Relaxed structures from a DFT study of monolayer MoSe2 on a polar monolayer of α-In2Se3-type In2S3; 2×2 on √3×√3 cells, rotated by 30°, the polar layer strained to fit

They can include metastable forms, forms that only their symmetry keeps from distorting, and reference structures, such as a clean host or a free molecule. Many lattices were held, and may come from another functional.

A free-standing sheet (2 In and 3 S atoms), relaxed in r2SCAN+rVV10:
5
Lattice="3.3022 -1.9065 0 3.3022 1.9065 0 0 0 21" pbc="T T F"
S 0 0 7.282
In 2.201 0 8.462
S 2.201 0 10.843
In 4.403 0 12.489
S 0 0 13.718

A free-standing sheet (2 In and 3 S atoms), relaxed in rev-vdW-DF2:
5
Lattice="3.2938 -1.9017 0 3.2938 1.9017 0 0 0 21" pbc="T T F"
S 0 0 7.233
In 2.196 0 8.45
S 2.196 0 10.852
In 4.392 0 12.503
S 0 0 13.767

A free-standing sheet (6 In, 4 Mo, 9 S and 8 Se atoms), loosely relaxed in rev-vdW-DF2:
27
Lattice="5.7051 -3.2938 0 5.7051 3.2938 0 0 0 28" pbc="T T F"
S 7.605 -2.195 7.377
S 5.707 1.099 7.377
S 9.509 1.096 7.377
In 0 0 8.594
In 3.803 0 8.589
In 7.607 0 8.593
S 0 0 11.003
S 3.803 0 10.995
S 7.607 0 11.001
In 1.901 -1.098 12.644
In 5.705 -1.098 12.644
In 3.803 2.196 12.644
S 3.803 -2.191 13.918
S 1.906 1.096 13.918
S 5.701 1.095 13.918
Se 3.803 0 17.241
Se 6.647 -1.641 17.252
Se 9.508 -0.01 17.252
Se 6.665 1.652 17.252
Mo 2.859 -1.649 18.927
Mo 0 0 18.93
Mo 5.703 0.006 18.927
Mo 2.848 1.642 18.927
Se 6.652 -1.644 20.607
Se 3.803 0 20.607
Se 9.508 -0.005 20.607
Se 6.66 1.649 20.607

A free-standing sheet (6 In, 4 Mo, 9 S and 8 Se atoms), loosely relaxed in rev-vdW-DF2:
27
Lattice="5.7051 -3.2938 0 5.7051 3.2938 0 0 0 28" pbc="T T F"
S 0 0 7.363
S 3.803 0 7.37
S 7.607 0 7.363
In 5.708 -1.099 8.581
In 9.508 -1.095 8.581
In 7.604 2.194 8.581
S 1.903 -1.098 10.988
S 5.704 -1.097 10.988
S 3.803 2.195 10.988
In 7.599 -2.192 12.633
In 5.713 1.103 12.633
In 9.509 1.089 12.633
S 0 0 13.919
S 3.803 0 13.881
S 7.607 0 13.918
Se 6.655 -1.648 17.237
Se 9.509 0 17.237
Se 6.656 1.648 17.237
Se 3.803 0 17.258
Mo 8.556 -1.644 18.922
Mo 0 0 18.918
Mo 5.708 0 18.922
Mo 8.556 1.644 18.922
Se 6.655 -1.648 20.6
Se 3.803 0 20.6
Se 9.51 0 20.6
Se 6.655 1.648 20.6

A free-standing sheet (6 In, 4 Mo, 9 S and 8 Se atoms), relaxed in r2SCAN+rVV10:
27
Lattice="5.7196 -3.3022 0 5.7196 3.3022 0 0 0 27" pbc="T T F"
S 1.908 -1.1 6.912
S 5.719 -1.1 6.912
S 3.813 2.2 6.912
In 7.625 -2.201 8.091
In 5.721 1.101 8.091
In 9.533 1.099 8.091
S 7.621 -2.199 10.475
S 5.725 1.104 10.475
S 9.533 1.095 10.475
In 0 0 12.128
In 3.813 0 12.096
In 7.626 0 12.125
S 1.917 -1.095 13.35
S 5.709 -1.094 13.35
S 3.812 2.189 13.35
Se 6.682 -1.656 16.761
Se 3.813 0 16.752
Se 9.532 0.01 16.761
Se 6.664 1.646 16.761
Mo 2.856 -1.647 18.419
Mo 0 0 18.421
Mo 5.718 -0.006 18.419
Mo 2.865 1.653 18.419
Se 6.677 -1.653 20.08
Se 3.813 0 20.08
Se 9.532 0.005 20.08
Se 6.669 1.648 20.08

A free-standing sheet (6 In, 4 Mo, 9 S and 8 Se atoms), loosely relaxed in rev-vdW-DF2:
27
Lattice="5.7051 -3.2938 0 5.7051 3.2938 0 0 0 28" pbc="T T F"
S 1.903 -1.098 7.355
S 5.704 -1.097 7.355
S 3.803 2.195 7.355
In 0 0 8.618
In 3.803 0 8.62
In 7.607 0 8.618
S 7.605 -2.195 10.271
S 5.707 1.099 10.271
S 9.509 1.096 10.271
In 7.606 -2.196 12.673
In 5.706 1.099 12.673
In 9.509 1.097 12.673
S 1.906 -1.096 13.895
S 5.701 -1.095 13.895
S 3.803 2.191 13.895
Se 6.665 -1.652 17.279
Se 3.803 0 17.267
Se 9.508 0.01 17.279
Se 6.647 1.641 17.279
Mo 2.849 -1.643 18.954
Mo 0 0 18.957
Mo 5.703 -0.006 18.954
Mo 2.858 1.648 18.954
Se 6.66 -1.648 20.634
Se 3.803 0 20.634
Se 9.508 0.004 20.634
Se 6.653 1.644 20.634

A free-standing sheet (6 In, 4 Mo, 9 S and 8 Se atoms), loosely relaxed in rev-vdW-DF2:
27
Lattice="5.7051 -3.2938 0 5.7051 3.2938 0 0 0 28" pbc="T T F"
S 0 0 7.337
S 3.803 0 7.342
S 7.607 0 7.337
In 7.606 -2.195 8.602
In 5.706 1.099 8.602
In 9.509 1.097 8.602
S 5.708 -1.1 10.254
S 9.509 -1.095 10.254
S 7.604 2.194 10.254
In 5.714 -1.103 12.656
In 9.509 -1.088 12.656
In 7.598 2.191 12.656
S 3.803 0 13.849
S 0 0 13.892
S 7.607 0 13.89
Se 6.656 -1.648 17.271
Se 3.803 0 17.288
Se 9.509 0 17.271
Se 6.656 1.647 17.271
Mo 8.556 -1.645 18.955
Mo 0 0 18.952
Mo 5.707 0 18.955
Mo 8.556 1.645 18.955
Se 6.655 -1.648 20.633
Se 3.803 0 20.633
Se 9.51 0 20.633
Se 6.655 1.648 20.633

A free-standing sheet (6 In, 4 Mo, 9 S and 8 Se atoms), relaxed in r2SCAN+rVV10:
27
Lattice="5.7196 -3.3022 0 5.7196 3.3022 0 0 0 27" pbc="T T F"
S 7.626 -2.201 6.889
S 5.72 1.101 6.889
S 9.533 1.1 6.889
In 5.72 -1.101 8.119
In 9.533 -1.1 8.119
In 7.625 2.201 8.119
S 0 0 9.77
S 3.813 0 9.755
S 7.626 0 9.769
In 3.813 0 12.133
In 0 0 12.153
In 7.626 0 12.151
S 3.812 -2.191 13.326
S 1.916 1.096 13.326
S 5.711 1.095 13.326
Se 6.665 -1.646 16.789
Se 3.813 0 16.78
Se 9.532 -0.01 16.789
Se 6.681 1.656 16.789
Mo 2.865 -1.653 18.448
Mo 0 0 18.449
Mo 5.718 0.005 18.448
Mo 2.856 1.648 18.448
Se 6.67 -1.649 20.109
Se 3.813 0 20.109
Se 9.532 -0.004 20.109
Se 6.676 1.652 20.109

A free-standing sheet (6 In, 4 Mo, 9 S and 8 Se atoms), relaxed in rev-vdW-DF2:
27
Lattice="5.7051 -3.2938 0 5.7051 3.2938 0 0 0 28" pbc="T T F"
S 1.903 -1.097 7.382
S 5.704 -1.097 7.382
S 3.803 2.194 7.382
In 7.605 -2.195 8.597
In 5.706 1.099 8.597
In 9.509 1.096 8.597
S 7.599 -2.192 11.004
S 5.713 1.103 11.004
S 9.509 1.089 11.004
In 3.803 0 12.618
In 0 0 12.666
In 7.607 0 12.663
S 1.917 -1.09 13.922
S 5.691 -1.089 13.922
S 3.802 2.179 13.922
Se 6.666 -1.652 17.246
Se 3.803 0 17.236
Se 9.508 0.012 17.246
Se 6.646 1.641 17.246
Mo 2.847 -1.642 18.922
Mo 0 0 18.923
Mo 5.703 -0.007 18.922
Mo 2.859 1.649 18.922
Se 6.661 -1.649 20.601
Se 3.803 0 20.601
Se 9.508 0.006 20.601
Se 6.651 1.644 20.601

A free-standing sheet (6 In, 4 Mo, 9 S and 8 Se atoms), relaxed in rev-vdW-DF2:
27
Lattice="5.7051 -3.2938 0 5.7051 3.2938 0 0 0 28" pbc="T T F"
S 3.803 -2.197 7.36
S 1.901 1.098 7.36
S 5.706 1.098 7.36
In 5.706 -1.099 8.623
In 9.509 -1.097 8.623
In 7.606 2.195 8.623
S 0 0 10.283
S 3.803 0 10.262
S 7.607 0 10.281
In 0 0 12.687
In 3.803 0 12.661
In 7.607 0 12.684
S 3.802 -2.183 13.898
S 1.913 1.093 13.898
S 5.695 1.091 13.898
Se 6.647 -1.641 17.273
Se 3.803 0 17.263
Se 9.508 -0.011 17.273
Se 6.665 1.652 17.273
Mo 2.858 -1.649 18.949
Mo 5.704 0.006 18.949
Mo 2.848 1.643 18.949
Mo 0 0 18.951
Se 6.652 -1.644 20.628
Se 3.803 0 20.628
Se 9.508 -0.005 20.628
Se 6.66 1.649 20.628

A free-standing sheet (2 In and 3 S atoms), relaxed in optB86b-vdW:
5
Lattice="3.2911 -1.9001 0 3.2911 1.9001 0 0 0 21" pbc="T T F"
S 0 0 7.234
In 2.194 0 8.452
S 2.194 0 10.852
In 4.388 0 12.502
S 0 0 13.766

A free-standing sheet (6 In, 4 Mo, 9 S and 8 Se atoms), relaxed in optB86b-vdW:
27
Lattice="5.7004 -3.2911 0 5.7004 3.2911 0 0 0 28" pbc="T T F"
S 1.901 -1.096 7.38
S 5.699 -1.096 7.38
S 3.8 2.193 7.38
In 7.599 -2.193 8.596
In 5.702 1.098 8.596
In 9.501 1.095 8.596
S 7.593 -2.19 11
S 5.708 1.102 11
S 9.501 1.088 11
In 3.8 0 12.616
In 0 0 12.661
In 7.6 0 12.658
S 1.915 -1.09 13.917
S 5.687 -1.088 13.917
S 3.799 2.178 13.917
Se 6.661 -1.651 17.247
Se 3.8 0 17.237
Se 9.5 0.012 17.247
Se 6.641 1.639 17.247
Mo 2.845 -1.641 18.924
Mo 0 0 18.925
Mo 5.699 -0.007 18.924
Mo 2.857 1.648 18.924
Se 6.655 -1.648 20.603
Se 3.8 0 20.603
Se 9.5 0.006 20.603
Se 6.646 1.642 20.603

A free-standing sheet (6 In, 4 Mo, 9 S and 8 Se atoms), relaxed in optB86b-vdW:
27
Lattice="5.7004 -3.2911 0 5.7004 3.2911 0 0 0 28" pbc="T T F"
S 3.8 -2.195 7.358
S 1.9 1.097 7.358
S 5.701 1.097 7.358
In 5.701 -1.098 8.622
In 9.501 -1.096 8.622
In 7.599 2.194 8.622
S 0 0 10.28
S 3.8 0 10.26
S 7.6 0 10.278
In 0 0 12.682
In 3.8 0 12.657
In 7.6 0 12.68
S 3.799 -2.182 13.894
S 1.911 1.092 13.894
S 5.69 1.09 13.894
Se 6.642 -1.64 17.273
Se 3.8 0 17.264
Se 9.5 -0.011 17.273
Se 6.66 1.65 17.273
Mo 2.856 -1.647 18.95
Mo 0 0 18.952
Mo 5.699 0.006 18.95
Mo 2.846 1.642 18.95
Se 6.647 -1.643 20.63
Se 3.8 0 20.63
Se 9.5 -0.005 20.63
Se 6.655 1.647 20.63
